Relaxed structures from a DFT study of interstitial B at the 1/2⟨111⟩ screw dislocation in Ta (Im-3m)

They can include metastable forms and reference structures, such as a clean host or a free molecule. Learned potentials proposed many of the starting structures, and made any amorphous part.

The host alone in the perfect supercell (Ta216), relaxed in PBEsol:
216
Lattice="21.4369 0 -0.9474 12.0583 20.8855 0 0 0 8.5265" pbc="T T T"
Ta 0 0 0
Ta 8.039 0 0
Ta 16.078 0 0
Ta 4.019 2.321 0
Ta 12.058 2.321 0
Ta 20.097 2.321 0
Ta 8.039 4.641 0
Ta 16.078 4.641 0
Ta 4.019 6.962 0
Ta 12.058 6.962 0
Ta 20.097 6.962 0
Ta 8.039 9.283 0
Ta 16.078 9.283 0
Ta 24.117 9.283 0
Ta 12.058 11.603 0
Ta 20.097 11.603 0
Ta 8.039 13.924 0
Ta 16.078 13.924 0
Ta 24.117 13.924 0
Ta 12.058 16.244 0
Ta 20.097 16.244 0
Ta 28.136 16.244 0
Ta 16.078 18.565 0
Ta 24.117 18.565 0
Ta 2.68 0 0.947
Ta 10.719 0 0.947
Ta 18.757 0 0.947
Ta 6.699 2.321 0.947
Ta 14.738 2.321 0.947
Ta 2.68 4.641 0.947
Ta 10.718 4.641 0.947
Ta 18.757 4.641 0.947
Ta 6.699 6.962 0.947
Ta 14.738 6.962 0.947
Ta 22.777 6.962 0.947
Ta 10.719 9.283 0.947
Ta 18.757 9.283 0.947
Ta 6.699 11.603 0.947
Ta 14.738 11.603 0.947
Ta 22.777 11.603 0.947
Ta 10.719 13.924 0.947
Ta 18.757 13.924 0.947
Ta 26.796 13.924 0.947
Ta 14.738 16.244 0.947
Ta 22.777 16.244 0.947
Ta 10.718 18.565 0.947
Ta 18.757 18.565 0.947
Ta 26.796 18.565 0.947
Ta 5.359 0 1.895
Ta 13.398 0 1.895
Ta 1.34 2.321 1.895
Ta 9.379 2.321 1.895
Ta 17.417 2.321 1.895
Ta 5.359 4.641 1.895
Ta 13.398 4.641 1.895
Ta 21.437 4.641 1.895
Ta 9.379 6.962 1.895
Ta 17.418 6.962 1.895
Ta 5.359 9.283 1.895
Ta 13.398 9.283 1.895
Ta 21.437 9.283 1.895
Ta 9.379 11.603 1.895
Ta 17.418 11.603 1.895
Ta 25.456 11.603 1.895
Ta 13.398 13.924 1.895
Ta 21.437 13.924 1.895
Ta 9.379 16.244 1.895
Ta 17.418 16.244 1.895
Ta 25.456 16.244 1.895
Ta 13.398 18.565 1.895
Ta 21.437 18.565 1.895
Ta 29.476 18.565 1.895
Ta 0 0 2.842
Ta 8.039 0 2.842
Ta 16.078 0 2.842
Ta 4.019 2.321 2.842
Ta 12.058 2.321 2.842
Ta 20.097 2.321 2.842
Ta 8.039 4.641 2.842
Ta 16.078 4.641 2.842
Ta 4.019 6.962 2.842
Ta 12.058 6.962 2.842
Ta 20.097 6.962 2.842
Ta 8.039 9.283 2.842
Ta 16.078 9.283 2.842
Ta 24.117 9.283 2.842
Ta 12.058 11.603 2.842
Ta 20.097 11.603 2.842
Ta 8.039 13.924 2.842
Ta 16.078 13.924 2.842
Ta 24.117 13.924 2.842
Ta 12.058 16.244 2.842
Ta 20.097 16.244 2.842
Ta 28.136 16.244 2.842
Ta 16.078 18.565 2.842
Ta 24.117 18.565 2.842
Ta 2.68 0 3.789
Ta 10.719 0 3.789
Ta 18.757 0 3.789
Ta 6.699 2.321 3.789
Ta 14.738 2.321 3.789
Ta 2.68 4.641 3.789
Ta 10.718 4.641 3.789
Ta 18.757 4.641 3.79
Ta 6.699 6.962 3.789
Ta 14.738 6.962 3.789
Ta 22.777 6.962 3.789
Ta 10.719 9.283 3.789
Ta 18.757 9.283 3.79
Ta 6.699 11.603 3.789
Ta 14.738 11.603 3.789
Ta 22.777 11.603 3.789
Ta 10.719 13.924 3.789
Ta 18.757 13.924 3.789
Ta 26.796 13.924 3.789
Ta 14.738 16.244 3.789
Ta 22.777 16.244 3.79
Ta 10.718 18.565 3.789
Ta 18.757 18.565 3.789
Ta 26.796 18.565 3.789
Ta 5.359 0 4.737
Ta 13.398 0 4.737
Ta 1.34 2.321 4.737
Ta 9.379 2.321 4.737
Ta 17.417 2.321 4.737
Ta 5.359 4.641 4.737
Ta 13.398 4.641 4.737
Ta 21.437 4.641 4.737
Ta 9.379 6.962 4.737
Ta 17.418 6.962 4.737
Ta 5.359 9.283 4.737
Ta 13.398 9.283 4.737
Ta 21.437 9.283 4.737
Ta 9.379 11.603 4.737
Ta 17.418 11.603 4.737
Ta 25.456 11.603 4.737
Ta 13.398 13.924 4.737
Ta 21.437 13.924 4.737
Ta 9.379 16.244 4.737
Ta 17.418 16.244 4.737
Ta 25.456 16.244 4.737
Ta 13.398 18.565 4.737
Ta 21.437 18.565 4.737
Ta 29.476 18.565 4.737
Ta 0 0 5.684
Ta 8.039 0 5.684
Ta 16.078 0 5.684
Ta 4.019 2.321 5.684
Ta 12.058 2.321 5.684
Ta 20.097 2.321 5.684
Ta 8.039 4.641 5.684
Ta 16.078 4.641 5.684
Ta 4.019 6.962 5.684
Ta 12.058 6.962 5.684
Ta 20.097 6.962 5.684
Ta 8.039 9.283 5.684
Ta 16.078 9.283 5.684
Ta 24.117 9.283 5.684
Ta 12.058 11.603 5.684
Ta 20.097 11.603 5.684
Ta 8.039 13.924 5.684
Ta 16.078 13.924 5.684
Ta 24.117 13.924 5.684
Ta 12.058 16.244 5.684
Ta 20.097 16.244 5.684
Ta 28.136 16.244 5.684
Ta 16.078 18.565 5.684
Ta 24.117 18.565 5.684
Ta 2.68 0 6.632
Ta 10.719 0 6.632
Ta 18.757 0 6.632
Ta 6.699 2.321 6.632
Ta 14.738 2.321 6.632
Ta 2.68 4.641 6.632
Ta 10.718 4.641 6.632
Ta 18.757 4.641 6.632
Ta 6.699 6.962 6.632
Ta 14.738 6.962 6.632
Ta 22.777 6.962 6.632
Ta 10.719 9.283 6.632
Ta 18.757 9.283 6.632
Ta 6.699 11.603 6.632
Ta 14.738 11.603 6.632
Ta 22.777 11.603 6.632
Ta 10.719 13.924 6.632
Ta 18.757 13.924 6.632
Ta 26.796 13.924 6.632
Ta 14.738 16.244 6.632
Ta 22.777 16.244 6.632
Ta 10.718 18.565 6.632
Ta 18.757 18.565 6.632
Ta 26.796 18.565 6.632
Ta 5.359 0 7.579
Ta 13.398 0 7.579
Ta 1.34 2.321 7.579
Ta 9.379 2.321 7.579
Ta 17.417 2.321 7.579
Ta 5.359 4.641 7.579
Ta 13.398 4.641 7.579
Ta 21.437 4.641 7.579
Ta 9.379 6.962 7.579
Ta 17.418 6.962 7.579
Ta 5.359 9.283 7.579
Ta 13.398 9.283 7.579
Ta 21.437 9.283 7.579
Ta 9.379 11.603 7.579
Ta 17.418 11.603 7.579
Ta 25.456 11.603 7.579
Ta 13.398 13.924 7.579
Ta 21.437 13.924 7.579
Ta 9.379 16.244 7.579
Ta 17.418 16.244 7.579
Ta 25.456 16.244 7.579
Ta 13.398 18.565 7.579
Ta 21.437 18.565 7.579
Ta 29.476 18.565 7.579

The defect in the perfect supercell (BTa216), relaxed in PBEsol with the first 30 atoms held:
217
Lattice="21.4369 0 -0.9474 12.0583 20.8855 0 0 0 8.5265" pbc="T T T"
Ta 12.058 11.603 0
Ta 24.117 13.924 0
Ta 10.719 9.283 0.947
Ta 6.699 11.603 0.947
Ta 14.738 11.603 0.947
Ta 18.757 13.924 0.947
Ta 26.796 13.924 0.947
Ta 22.777 16.244 0.947
Ta 9.379 11.603 1.895
Ta 21.437 13.924 1.895
Ta 12.058 11.603 2.842
Ta 24.117 13.924 2.842
Ta 10.719 9.283 3.79
Ta 6.699 11.603 3.79
Ta 14.738 11.603 3.79
Ta 18.757 13.924 3.79
Ta 26.796 13.924 3.79
Ta 22.777 16.244 3.79
Ta 9.379 11.603 4.737
Ta 21.437 13.924 4.737
Ta 12.058 11.603 5.684
Ta 24.117 13.924 5.684
Ta 10.719 9.283 6.632
Ta 6.699 11.603 6.632
Ta 14.738 11.603 6.632
Ta 18.757 13.924 6.632
Ta 26.796 13.924 6.632
Ta 22.777 16.244 6.632
Ta 9.379 11.603 7.579
Ta 21.437 13.924 7.579
Ta 4.142 2.319 -0.006
Ta 12.049 2.321 0.006
Ta 8.053 4.654 -0.009
Ta 16.034 4.662 0.028
Ta 12.053 6.97 0.005
Ta 20.094 6.967 0.012
Ta 8.039 9.289 -0.003
Ta 16.077 9.292 0.005
Ta 24.11 9.28 -0.005
Ta 20.097 11.603 0.001
Ta 8.04 13.92 0.002
Ta 16.076 13.922 -0.001
Ta 12.058 16.25 0
Ta 20.098 16.238 -0.003
Ta 28.136 16.236 0.006
Ta 16.083 18.559 -0.014
Ta 24.112 18.556 0.004
Ta 20.112 20.871 -0.01
Ta 28.093 20.867 0.026
Ta 19.735 2.316 0.265
Ta 2.704 -0.002 0.91
Ta 6.729 2.319 0.936
Ta 22.754 2.321 0.876
Ta 2.705 4.642 0.909
Ta 10.713 4.647 0.949
Ta 22.769 6.95 0.929
Ta 6.704 6.974 0.937
Ta 18.761 9.286 0.95
Ta 26.792 9.286 0.941
Ta 22.776 11.602 0.946
Ta 10.719 13.923 0.948
Ta 14.731 16.247 0.943
Ta 18.763 18.552 0.936
Ta 22.773 20.879 0.948
Ta 14.696 2.321 0.966
Ta 18.686 4.715 1.013
Ta 14.726 6.975 0.957
Ta 10.713 18.557 0.962
Ta 26.784 18.553 0.957
Ta 30.74 20.809 1.016
Ta 21.412 0.003 1.901
Ta 9.383 2.32 1.891
Ta 21.415 4.637 1.903
Ta 5.372 4.656 1.869
Ta 13.376 4.654 1.905
Ta 9.378 6.968 1.892
Ta 17.406 6.982 1.915
Ta 25.451 6.966 1.875
Ta 13.396 9.288 1.899
Ta 21.438 9.275 1.896
Ta 17.419 11.604 1.895
Ta 25.455 11.603 1.893
Ta 13.396 13.925 1.893
Ta 9.382 16.238 1.9
Ta 17.413 16.242 1.888
Ta 25.454 16.239 1.899
Ta 29.464 18.544 1.916
Ta 13.388 18.577 1.877
Ta 21.439 18.558 1.891
Ta 17.43 20.869 1.868
Ta 25.436 20.874 1.905
Ta 17.345 2.321 1.956
Ta 4.048 2.319 2.806
Ta 12.053 2.322 2.848
Ta 8.045 4.648 2.835
Ta 12.053 6.969 2.848
Ta 8.037 9.286 2.839
Ta 24.114 9.288 2.836
Ta 20.098 11.604 2.845
Ta 8.04 13.922 2.844
Ta 16.075 13.925 2.841
Ta 20.096 16.239 2.839
Ta 12.058 16.252 2.843
Ta 16.071 18.561 2.822
Ta 24.113 18.558 2.847
Ta 20.105 20.877 2.834
Ta 16.053 4.658 2.875
Ta 20.098 6.959 2.86
Ta 16.076 9.289 2.851
Ta 28.136 16.237 2.851
Ta 28.111 20.868 2.876
Ta 20.067 2.322 2.955
Ta 2.695 4.646 3.737
Ta 14.752 20.881 3.737
Ta 6.71 2.32 3.778
Ta 14.728 2.322 3.802
Ta 10.718 4.646 3.79
Ta 18.744 4.646 3.843
Ta 6.7 6.97 3.777
Ta 14.736 6.97 3.803
Ta 22.778 6.96 3.772
Ta 18.761 9.286 3.795
Ta 26.797 9.29 3.781
Ta 22.776 11.605 3.788
Ta 10.72 13.922 3.792
Ta 14.735 16.241 3.784
Ta 10.718 18.567 3.808
Ta 18.76 18.557 3.777
Ta 26.796 18.557 3.803
Ta 22.778 20.881 3.789
Ta 30.801 20.881 3.843
Ta 1.371 2.32 4.625
Ta 9.384 2.32 4.731
Ta 13.391 4.65 4.745
Ta 21.463 4.638 4.731
Ta 5.384 4.659 4.704
Ta 9.383 6.969 4.732
Ta 13.4 9.287 4.74
Ta 21.438 9.275 4.737
Ta 17.42 11.602 4.739
Ta 25.455 11.605 4.736
Ta 13.397 13.923 4.735
Ta 9.381 16.239 4.743
Ta 17.419 16.238 4.729
Ta 25.458 16.241 4.74
Ta 13.398 18.568 4.719
Ta 21.443 18.558 4.732
Ta 17.443 20.869 4.704
Ta 25.451 20.879 4.745
Ta 17.39 2.322 4.773
Ta 17.424 6.966 4.758
Ta 29.482 18.561 4.757
Ta 4.092 2.321 5.624
Ta 0.022 0.004 5.677
Ta 12.054 2.322 5.688
Ta 8.059 4.653 5.675
Ta 16.066 4.658 5.712
Ta 20.107 6.95 5.703
Ta 4.032 6.983 5.664
Ta 12.057 6.969 5.688
Ta 8.041 9.289 5.681
Ta 16.082 9.285 5.691
Ta 24.113 9.289 5.68
Ta 20.099 11.602 5.686
Ta 8.04 13.924 5.686
Ta 16.076 13.923 5.684
Ta 20.1 16.239 5.681
Ta 28.141 16.241 5.691
Ta 12.058 16.252 5.683
Ta 16.09 18.545 5.665
Ta 24.118 18.559 5.688
Ta 20.119 20.872 5.675
Ta 28.124 20.871 5.711
Ta 20.121 2.32 5.756
Ta 6.742 2.32 6.614
Ta 14.708 2.322 6.643
Ta 10.723 4.648 6.631
Ta 2.756 4.718 6.564
Ta 6.711 6.974 6.623
Ta 14.733 6.974 6.644
Ta 22.782 6.97 6.618
Ta 18.764 9.28 6.637
Ta 26.797 9.291 6.626
Ta 22.776 11.604 6.631
Ta 10.719 13.925 6.633
Ta 14.734 16.241 6.629
Ta 18.77 18.552 6.622
Ta 26.791 18.553 6.643
Ta 14.81 20.812 6.567
Ta 22.783 20.88 6.63
Ta 18.732 -0.001 6.671
Ta 18.734 4.643 6.67
Ta 10.726 18.577 6.651
Ta 1.703 2.325 7.315
Ta 21.437 0.061 7.579
Ta 9.389 2.32 7.574
Ta 17.296 2.322 7.585
B 21.437 2.321 7.579
Ta 21.437 4.58 7.58
Ta 5.403 4.66 7.554
Ta 13.384 4.656 7.59
Ta 9.384 6.971 7.575
Ta 17.413 6.968 7.594
Ta 13.397 9.289 7.582
Ta 21.437 9.277 7.58
Ta 17.419 11.605 7.58
Ta 25.456 11.607 7.577
Ta 13.398 13.923 7.579
Ta 9.385 16.247 7.585
Ta 17.418 16.235 7.574
Ta 25.456 16.238 7.582
Ta 13.401 18.56 7.567
Ta 21.442 18.556 7.574
Ta 29.47 18.557 7.592
Ta 17.461 20.865 7.552
Ta 25.443 20.873 7.588
Ta 4.025 6.97 8.514
